Relaxed structures from a DFT study of these cases:
- the reaction Ti* + Htfac(g) → Ti(tfac)* + H* (on O) (tfac = trifluoroacetylacetonate) at a top Ti atom (originally bonded to 5 O) on bare rutile TiO2(110)
- a top Ti atom (originally bonded to 5 O) carrying 1 tfac (the surface has 1 H on its O atoms; tfac = trifluoroacetylacetonate) on bare rutile TiO2(110)

They can include metastable forms and reference structures, such as a clean host or a free molecule. Learned potentials proposed many of the starting structures, and made any amorphous part.

A slab (C5F3H17O80Ti36), relaxed in r2SCAN+rVV10 with the first 54 atoms held:
141
Lattice="10.9719 0 0 3.3121 10.4601 0 0 0 30" pbc="T T F"
H 0.693 0.504 6
H 3.074 2.247 6
H 5.455 3.991 6
H 7.835 5.734 6
H 10.216 7.477 6
H 12.597 9.221 6
H 6.201 1.511 6.433
O 2.484 1.582 6.391
O 4.865 3.325 6.391
H 8.581 3.255 6.433
H 10.962 4.998 6.433
O 7.245 5.068 6.391
H 2.371 6.741 6.433
O 9.626 6.812 6.391
H 4.751 8.485 6.433
O 12.007 8.555 6.391
H 7.132 10.228 6.433
O 3.415 10.299 6.391
O 6.676 0.872 7.001
O 9.057 2.615 7.001
O 11.438 4.358 7.001
O 2.846 6.102 7.001
O 5.227 7.845 7.001
O 7.608 9.588 7.001
Ti 0 0 8.27
Ti 5.486 0 8.27
O 9.032 0.152 8.27
O 4.321 1.591 8.27
Ti 2.381 1.743 8.27
Ti 7.867 1.743 8.27
O 11.413 1.895 8.27
O 6.701 3.335 8.27
Ti 4.761 3.487 8.27
Ti 10.247 3.487 8.27
O 2.821 3.639 8.27
O 9.082 5.078 8.27
Ti 1.656 5.23 8.27
Ti 7.142 5.23 8.27
O 5.202 5.382 8.27
O 11.463 6.821 8.27
Ti 4.037 6.973 8.27
Ti 9.523 6.973 8.27
O 7.583 7.125 8.27
O 2.871 8.565 8.27
Ti 6.417 8.717 8.27
Ti 11.903 8.717 8.27
O 9.963 8.869 8.27
O 5.252 10.308 8.27
O 6.676 0.872 9.538
O 9.057 2.615 9.538
O 11.438 4.358 9.538
O 2.846 6.102 9.538
O 5.227 7.845 9.538
O 7.608 9.588 9.538
O 0.032 0.006 10.293
O 2.416 1.752 10.321
O 4.757 3.466 10.319
O 7.147 5.212 10.292
O 9.542 6.966 10.292
O 11.919 8.709 10.293
Ti 8.278 6.138 11.427
Ti 13.099 9.659 11.428
O 8.641 0.703 11.535
Ti 1.228 0.964 11.49
O 11.015 2.455 11.545
Ti 5.874 4.359 11.486
O 9.502 4.517 11.539
O 4.804 5.939 11.544
O 11.873 6.259 11.536
O 7.182 7.672 11.527
Ti 10.69 7.897 11.459
O 3.296 8.011 11.53
O 9.569 9.414 11.536
O 4.744 1.02 11.58
Ti 3.548 2.668 11.629
O 7.126 2.768 11.556
O 2.418 4.196 11.571
Ti 11.407 4.404 11.596
Ti 5.201 7.883 11.599
O 5.672 9.739 11.555
Ti 6.66 0.909 11.661
Ti 9.045 2.646 11.669
Ti 2.831 6.135 11.684
Ti 7.592 9.622 11.669
O 7.176 5.235 12.815
O 9.532 6.971 12.832
O 11.919 8.707 12.83
O 3.308 10.441 12.821
O 2.372 1.729 12.868
O 4.799 3.495 12.864
O 6.715 0.841 13.52
O 9.071 2.617 13.527
O 11.418 4.387 13.51
O 2.826 6.157 13.516
O 5.226 7.836 13.51
O 7.634 9.543 13.523
Ti 7.151 5.219 14.596
Ti 9.521 6.982 14.619
Ti 11.926 8.698 14.618
Ti 3.338 10.448 14.605
O 4.317 1.607 14.823
Ti 2.367 1.77 14.825
Ti 4.776 3.477 14.832
O 2.841 3.642 14.784
O 11.397 1.835 14.887
O 6.73 3.384 14.896
Ti 12.532 5.168 14.86
O 5.26 5.387 14.88
Ti 4.14 7.041 14.883
O 5.22 10.307 14.87
Ti 5.505 0.009 14.975
O 9.064 0.09 14.962
Ti 7.884 1.706 14.974
Ti 10.204 3.467 14.998
O 9.072 5.12 14.97
O 11.455 6.846 14.964
O 7.634 7.094 14.956
O 2.851 8.572 14.963
Ti 6.463 8.741 14.983
O 10.009 8.822 14.971
O 11.48 4.319 16.036
O 5.248 7.832 16.044
O 6.662 0.901 16.066
O 9.048 2.602 16.082
O 2.89 6.042 16.111
O 7.599 9.633 16.072
O 2.439 1.785 16.81
O 4.698 3.488 16.822
H 3.284 5.472 16.783
H 7.158 3.005 17.737
C 3.059 1.315 17.801
C 5.062 2.764 17.809
F 4.633 10.152 17.849
C 4.288 1.705 18.308
C 6.35 3.128 18.464
C 2.281 0.243 18.593
H 6.325 4.185 18.741
F 6.388 9.73 19.048
H 4.665 1.165 19.165
H 6.563 2.52 19.339
F 1.691 0.82 19.66

A slab (C5F3H17O80Ti36), relaxed in r2SCAN+rVV10 with the first 54 atoms held:
141
Lattice="10.9719 0 0 3.3121 10.4601 0 0 0 30" pbc="T T F"
H 0.693 0.504 6
H 3.074 2.247 6
H 5.455 3.991 6
H 7.835 5.734 6
H 10.216 7.477 6
H 12.597 9.221 6
H 6.201 1.511 6.433
O 2.484 1.582 6.391
O 4.865 3.325 6.391
H 8.581 3.255 6.433
H 10.962 4.998 6.433
O 7.245 5.068 6.391
H 2.371 6.741 6.433
O 9.626 6.812 6.391
H 4.751 8.485 6.433
O 12.007 8.555 6.391
H 7.132 10.228 6.433
O 3.415 10.299 6.391
O 6.676 0.872 7.001
O 9.057 2.615 7.001
O 11.438 4.358 7.001
O 2.846 6.102 7.001
O 5.227 7.845 7.001
O 7.608 9.588 7.001
Ti 0 0 8.27
Ti 5.486 0 8.27
O 9.032 0.152 8.27
O 4.321 1.591 8.27
Ti 2.381 1.743 8.27
Ti 7.867 1.743 8.27
O 11.413 1.895 8.27
O 6.701 3.335 8.27
Ti 4.761 3.487 8.27
Ti 10.247 3.487 8.27
O 2.821 3.639 8.27
O 9.082 5.078 8.27
Ti 1.656 5.23 8.27
Ti 7.142 5.23 8.27
O 5.202 5.382 8.27
O 11.463 6.821 8.27
Ti 4.037 6.973 8.27
Ti 9.523 6.973 8.27
O 7.583 7.125 8.27
O 2.871 8.565 8.27
Ti 6.417 8.717 8.27
Ti 11.903 8.717 8.27
O 9.963 8.869 8.27
O 5.252 10.308 8.27
O 6.676 0.872 9.538
O 9.057 2.615 9.538
O 11.438 4.358 9.538
O 2.846 6.102 9.538
O 5.227 7.845 9.538
O 7.608 9.588 9.538
O 2.428 1.744 10.319
O 4.76 3.457 10.323
O 7.146 5.208 10.291
O 9.547 6.966 10.292
O 11.922 8.701 10.293
O 3.35 10.456 10.29
Ti 8.363 6.019 11.421
Ti 13.182 9.544 11.427
O 8.639 0.695 11.519
Ti 1.309 0.854 11.478
O 11.022 2.449 11.532
O 7.126 2.758 11.548
Ti 5.946 4.255 11.493
O 9.505 4.515 11.534
O 4.805 5.931 11.549
O 11.88 6.255 11.547
O 7.19 7.667 11.532
Ti 10.78 7.772 11.463
O 3.294 8.001 11.547
O 9.579 9.415 11.527
Ti 6.734 0.805 11.585
O 4.755 1.015 11.585
Ti 3.644 2.547 11.639
O 2.42 4.19 11.565
Ti 11.491 4.292 11.594
O 5.682 9.736 11.564
Ti 9.089 2.575 11.678
Ti 2.896 6.055 11.674
Ti 5.277 7.797 11.663
Ti 7.654 9.53 11.67
O 7.179 5.233 12.812
O 9.536 6.972 12.831
O 11.915 8.718 12.834
O 14.271 10.454 12.811
O 2.372 1.722 12.867
O 4.804 3.488 12.872
O 6.744 0.824 13.51
O 9.075 2.598 13.513
O 11.422 4.352 13.508
O 2.848 6.116 13.523
O 5.252 7.819 13.523
O 7.663 9.524 13.523
Ti 7.178 5.192 14.593
Ti 9.535 6.974 14.617
Ti 11.917 8.716 14.622
Ti 3.335 10.454 14.593
O 4.319 1.583 14.803
Ti 2.407 1.72 14.817
O 2.852 3.617 14.798
Ti 7.785 1.666 14.861
O 11.394 1.831 14.912
O 6.767 3.363 14.882
Ti 4.745 3.521 14.86
Ti 10.357 3.55 14.875
O 9.094 5.095 14.947
O 5.286 5.366 14.892
O 5.218 10.291 14.856
O 9.069 0.107 14.989
Ti 1.705 5.259 14.983
O 11.458 6.852 14.96
Ti 4.059 6.987 14.992
O 7.647 7.07 14.973
O 2.848 8.585 14.955
Ti 6.428 8.674 14.984
O 10.006 8.815 14.979
Ti 8.765 10.429 14.976
O 6.665 0.892 16.04
O 11.48 4.316 16.038
O 9.064 2.612 16.137
O 2.895 6.063 16.069
O 5.249 7.83 16.075
O 7.581 9.612 16.071
O 2.446 1.755 16.811
H 9.494 2.068 16.805
O 4.759 3.388 16.804
H 7.165 3.086 17.744
C 3.057 1.279 17.804
C 5.09 2.684 17.81
F 4.567 10.185 17.867
C 4.289 1.649 18.317
C 6.365 3.056 18.488
C 2.261 0.219 18.595
H 6.26 4.067 18.891
F 6.339 9.665 19.003
H 4.646 1.113 19.184
H 6.626 2.37 19.289
F 1.722 0.791 19.693

A slab (C5F3H17O80Ti36), relaxed in r2SCAN+rVV10 with the first 54 atoms held:
141
Lattice="10.9719 0 0 3.3121 10.4601 0 0 0 30" pbc="T T F"
H 0.693 0.504 6
H 3.074 2.247 6
H 5.455 3.991 6
H 7.835 5.734 6
H 10.216 7.477 6
H 12.597 9.221 6
H 6.201 1.511 6.433
O 2.484 1.582 6.391
O 4.865 3.325 6.391
H 8.581 3.255 6.433
H 10.962 4.998 6.433
O 7.245 5.068 6.391
H 2.371 6.741 6.433
O 9.626 6.812 6.391
H 4.751 8.485 6.433
O 12.007 8.555 6.391
H 7.132 10.228 6.433
O 3.415 10.299 6.391
O 6.676 0.872 7.001
O 9.057 2.615 7.001
O 11.438 4.358 7.001
O 2.846 6.102 7.001
O 5.227 7.845 7.001
O 7.608 9.588 7.001
Ti 0 0 8.27
Ti 5.486 0 8.27
O 9.032 0.152 8.27
O 4.321 1.591 8.27
Ti 2.381 1.743 8.27
Ti 7.867 1.743 8.27
O 11.413 1.895 8.27
O 6.701 3.335 8.27
Ti 4.761 3.487 8.27
Ti 10.247 3.487 8.27
O 2.821 3.639 8.27
O 9.082 5.078 8.27
Ti 1.656 5.23 8.27
Ti 7.142 5.23 8.27
O 5.202 5.382 8.27
O 11.463 6.821 8.27
Ti 4.037 6.973 8.27
Ti 9.523 6.973 8.27
O 7.583 7.125 8.27
O 2.871 8.565 8.27
Ti 6.417 8.717 8.27
Ti 11.903 8.717 8.27
O 9.963 8.869 8.27
O 5.252 10.308 8.27
O 6.676 0.872 9.538
O 9.057 2.615 9.538
O 11.438 4.358 9.538
O 2.846 6.102 9.538
O 5.227 7.845 9.538
O 7.608 9.588 9.538
O 0.043 -0.001 10.321
O 2.382 1.713 10.32
O 4.77 3.464 10.293
O 7.16 5.221 10.293
O 9.537 6.964 10.29
O 11.941 8.719 10.29
Ti 5.989 4.268 11.433
Ti 10.799 7.806 11.419
O 8.64 0.709 11.54
Ti 3.566 2.515 11.481
O 7.125 2.769 11.538
O 2.429 4.193 11.538
O 9.499 4.515 11.535
O 4.803 5.922 11.528
Ti 8.392 6.036 11.457
O 11.887 6.261 11.532
O 7.193 7.667 11.542
O 9.577 9.416 11.534
Ti 13.216 9.569 11.495
Ti 1.249 0.802 11.635
O 4.75 1.02 11.561
O 11.01 2.448 11.558
Ti 9.11 2.549 11.585
Ti 2.902 6.051 11.591
O 3.297 7.989 11.556
O 5.68 9.73 11.592
Ti 6.709 0.823 11.669
Ti 11.478 4.321 11.681
Ti 5.279 7.79 11.674
Ti 7.659 9.533 11.669
O 4.794 3.496 12.819
O 7.159 5.221 12.832
O 9.543 6.96 12.825
O 11.895 8.701 12.812
O 2.416 1.753 12.863
O 3.305 10.44 12.872
O 6.705 0.858 13.524
O 9.054 2.635 13.505
O 11.443 4.373 13.515
O 2.859 6.084 13.509
O 5.26 7.776 13.527
O 7.668 9.542 13.526
Ti 4.77 3.473 14.603
Ti 7.165 5.211 14.62
Ti 9.552 6.942 14.609
Ti 11.905 8.724 14.593
Ti 2.399 1.723 14.816
O 11.449 1.887 14.808
Ti 10.188 3.375 14.847
O 5.265 10.306 14.785
O 9.028 0.085 14.887
O 4.359 1.634 14.884
O 2.878 3.634 14.867
Ti 1.775 5.295 14.867
O 2.836 8.548 14.881
Ti 3.348 10.396 14.854
Ti 7.838 1.711 14.979
O 6.7 3.364 14.955
O 9.084 5.095 14.973
O 5.265 5.34 14.975
O 11.445 6.828 14.962
Ti 4.108 6.971 14.997
O 7.637 7.067 14.972
Ti 6.461 8.701 14.983
O 10 8.802 14.968
Ti 8.808 10.434 14.996
O 9.103 2.571 16.037
O 2.854 6.095 16.047
O 6.698 0.849 16.082
O 11.492 4.299 16.105
O 5.234 7.876 16.071
O 7.603 9.605 16.071
O 0.052 0.056 16.804
O 2.355 1.701 16.812
H 11.185 4.72 16.913
H 8.6 0.457 17.781
C 10.697 0.738 17.824
C 1.747 2.162 17.811
F 3.547 3.72 17.891
C 11.501 1.768 18.341
C 9.421 0.365 18.499
C 2.506 3.264 18.583
H 12.789 9.774 18.794
F 1.701 4.308 18.868
H 11.154 2.281 19.227
H 9.212 0.981 19.369
F 2.962 2.786 19.754
